Relaxed structures from a DFT study of these cases:
- Re (P63/mmc)
- pseudomorphic Re on V(100)

They can include metastable forms and reference structures, such as a clean host or a free molecule. Learned potentials proposed many of the starting structures, and made any amorphous part.

Whole layers (ReV10, net moment 0.3 μB), relaxed in r2SCAN+rVV10 with the first 2 atoms held:
11
Lattice="2.9752 0 0 0 2.9752 0 0 0 35.4" pbc="T T F"
V 0 0 2
V 1.488 1.488 3.488
V 0.001 0 4.962
V 1.49 1.488 6.482
V 0.005 0 7.947
V 1.495 1.488 9.432
V 0.009 0 10.952
V 1.497 1.488 12.399
V 0.01 0 13.864
V 1.497 1.488 15.434
Re 0.009 0 16.732

Whole layers (ReV10), relaxed in PBEsol with the first 2 atoms held:
11
Lattice="2.9587 0 0 0 2.9587 0 0 0 35.2035" pbc="T T F"
V 0 0 1.989
V 1.479 1.479 3.468
V 0.001 0 4.903
V 1.482 1.479 6.43
V 0.005 0 7.885
V 1.487 1.479 9.36
V 0.009 0 10.873
V 1.489 1.479 12.31
V 0.01 0 13.778
V 1.49 1.479 15.33
Re 0.01 0 16.639

Whole layers (ReV10), relaxed in rev-vdW-DF2 with the first 2 atoms held:
11
Lattice="2.976 0 0 0 2.976 0 0 0 35.4096" pbc="T T F"
V 0 0 2
V 1.488 1.488 3.489
V 0 0 4.933
V 1.489 1.488 6.468
V 0.003 0 7.934
V 1.493 1.488 9.415
V 0.006 0 10.937
V 1.494 1.488 12.383
V 0.005 0 13.858
V 1.492 1.488 15.421
Re 0.004 0 16.739

Whole layers (ReV10, net moment 0.4 μB), relaxed in RPBE with the first 2 atoms held:
11
Lattice="3.0213 0 0 0 3.0213 0 0 0 35.9483" pbc="T T F"
V 0 0 2.031
V 1.511 1.511 3.542
V 3.02 0 5.017
V 1.508 1.51 6.566
V 3.017 3.021 8.055
V 1.504 1.51 9.561
V 3.012 3.021 11.104
V 1.5 1.51 12.576
V 3.008 3.021 14.06
V 1.497 1.51 15.655
Re 3.007 3.021 16.962

Whole layers (Re2V10, net moment 0.5 μB), relaxed in r2SCAN+rVV10 with the first 2 atoms held:
12
Lattice="2.9752 0 0 0 2.9752 0 0 0 35.4" pbc="T T F"
V 0 0 2
V 1.488 1.488 3.488
V 2.974 0 4.963
V 1.484 1.488 6.478
V 2.97 0 7.954
V 1.481 1.488 9.438
V 2.967 0 10.924
V 1.478 1.488 12.417
V 2.965 0 13.913
V 1.478 1.488 15.354
Re 2.965 0 16.944
Re 1.478 1.488 18.401

Whole layers (Re2V10), relaxed in PBEsol with the first 2 atoms held:
12
Lattice="2.9587 0 0 0 2.9587 0 0 0 35.2035" pbc="T T F"
V 0 0 1.989
V 1.479 1.479 3.468
V 2.956 0 4.904
V 1.473 1.479 6.426
V 2.948 0 7.891
V 1.466 1.48 9.367
V 2.944 0 10.848
V 1.463 1.48 12.329
V 2.943 0.001 13.82
V 1.464 1.48 15.251
Re 2.944 0.001 16.839
Re 1.465 1.48 18.312

Whole layers (Re2V10), relaxed in rev-vdW-DF2 with the first 2 atoms held:
12
Lattice="2.976 0 0 0 2.976 0 0 0 35.4096" pbc="T T F"
V 0 0 2
V 1.488 1.488 3.489
V 0.002 0 4.935
V 1.494 1.488 6.466
V 0.011 0 7.938
V 1.503 1.488 9.424
V 0.018 0 10.912
V 1.508 1.488 12.401
V 0.02 0 13.901
V 1.508 1.488 15.339
Re 0.02 0 16.938
Re 1.508 1.488 18.421

Whole layers (Re2V10, net moment 0.5 μB), relaxed in RPBE with the first 2 atoms held:
12
Lattice="3.0213 0 0 0 3.0213 0 0 0 35.9483" pbc="T T F"
V 0 0 2.031
V 1.511 1.511 3.542
V 0 0 5.018
V 1.512 1.511 6.563
V 0.003 0 8.062
V 1.514 1.511 9.569
V 0.004 0 11.08
V 1.516 1.511 12.594
V 0.005 0 14.115
V 1.516 1.511 15.569
Re 0.005 0 17.189
Re 1.516 1.511 18.646

Whole layers (Re3V10, net moment 0.3 μB), relaxed in r2SCAN+rVV10 with the first 2 atoms held:
13
Lattice="2.9752 0 0 0 2.9752 0 0 0 35.4" pbc="T T F"
V 0 0 2
V 1.488 1.488 3.488
V 0 0 4.962
V 1.485 1.488 6.48
V 2.968 0 7.949
V 1.474 1.488 9.438
V 2.954 0 10.934
V 1.46 1.488 12.407
V 2.944 0 13.89
V 1.455 1.488 15.408
Re 2.942 0 16.83
Re 1.453 1.488 18.602
Re 2.941 0 20.047

Whole layers (Re3V10), relaxed in PBEsol with the first 2 atoms held:
13
Lattice="2.9587 0 0 0 2.9587 0 0 0 35.2035" pbc="T T F"
V 0 0 1.989
V 1.479 1.479 3.468
V 2.958 0 4.903
V 1.478 1.479 6.428
V 2.955 0 7.885
V 1.474 1.479 9.364
V 2.951 0 10.855
V 1.469 1.479 12.318
V 2.947 0 13.799
V 1.468 1.479 15.299
Re 2.947 0 16.725
Re 1.467 1.479 18.509
Re 2.947 0 19.98

Whole layers (Re3V10), relaxed in rev-vdW-DF2 with the first 2 atoms held:
13
Lattice="2.976 0 0 0 2.976 0 0 0 35.4096" pbc="T T F"
V 0 0 2.001
V 1.488 1.488 3.489
V 0.001 0 4.933
V 1.49 1.488 6.467
V 0.004 0 7.932
V 1.495 1.488 9.42
V 0.009 0 10.919
V 1.498 1.488 12.39
V 0.012 0 13.878
V 1.5 1.488 15.389
Re 0.012 0 16.82
Re 1.501 1.488 18.624
Re 0.013 0 20.102

Whole layers (Re3V10, net moment 0.4 μB), relaxed in RPBE with the first 2 atoms held:
13
Lattice="3.0213 0 0 0 3.0213 0 0 0 35.9483" pbc="T T F"
V 0 0 2.031
V 1.511 1.511 3.542
V 3.021 3.02 5.018
V 1.509 1.508 6.565
V 3.019 3.016 8.057
V 1.507 1.503 9.568
V 3.017 3.012 11.089
V 1.506 1.5 12.585
V 3.016 3.011 14.089
V 1.505 1.5 15.631
Re 3.016 3.011 17.064
Re 1.505 1.5 18.866
Re 3.016 3.011 20.311

Whole layers (ReV10, net moment 1.9 μB), relaxed in r2SCAN+rVV10 with the first 2 atoms held:
11
Lattice="2.9752 0 0 0 2.9752 0 0 0 35.4" pbc="T T F"
V 0 0 2
V 1.488 1.488 3.488
V 2.974 0 4.964
V 1.484 1.488 6.482
V 2.969 0 7.948
V 1.48 1.488 9.437
V 2.968 0 10.932
V 1.481 1.488 12.403
V 2.969 0 13.912
Re 1.482 1.488 15.443
V 2.969 0 16.888

Whole layers (ReV10, net moment 1.1 μB), relaxed in PBEsol with the first 2 atoms held:
11
Lattice="2.9587 0 0 0 2.9587 0 0 0 35.2035" pbc="T T F"
V 0 0 1.989
V 1.479 1.479 3.468
V 2.957 0 4.904
V 1.474 1.479 6.429
V 2.949 0 7.884
V 1.466 1.479 9.361
V 2.944 0 10.86
V 1.464 1.479 12.309
V 2.944 0 13.801
Re 1.464 1.479 15.355
V 2.944 0 16.753

Whole layers (ReV10, net moment 1.1 μB), relaxed in rev-vdW-DF2 with the first 2 atoms held:
11
Lattice="2.976 0 0 0 2.976 0 0 0 35.4096" pbc="T T F"
V 0 0 2
V 1.488 1.488 3.489
V 2.976 0 4.934
V 1.488 1.488 6.467
V 2.974 0 7.931
V 1.485 1.488 9.416
V 2.974 0 10.922
V 1.486 1.488 12.381
V 2.974 0 13.881
Re 1.486 1.488 15.444
V 2.974 0 16.853

Whole layers (ReV10, net moment 1.7 μB), relaxed in RPBE with the first 2 atoms held:
11
Lattice="3.0213 0 0 0 3.0213 0 0 0 35.9483" pbc="T T F"
V 0 0 2.031
V 1.511 1.511 3.542
V 3.021 0 5.018
V 1.509 1.511 6.565
V 3.018 0 8.053
V 1.506 1.511 9.564
V 3.016 0 11.089
V 1.506 1.511 12.572
V 3.016 0 14.097
Re 1.506 1.511 15.664
V 3.016 0 17.084
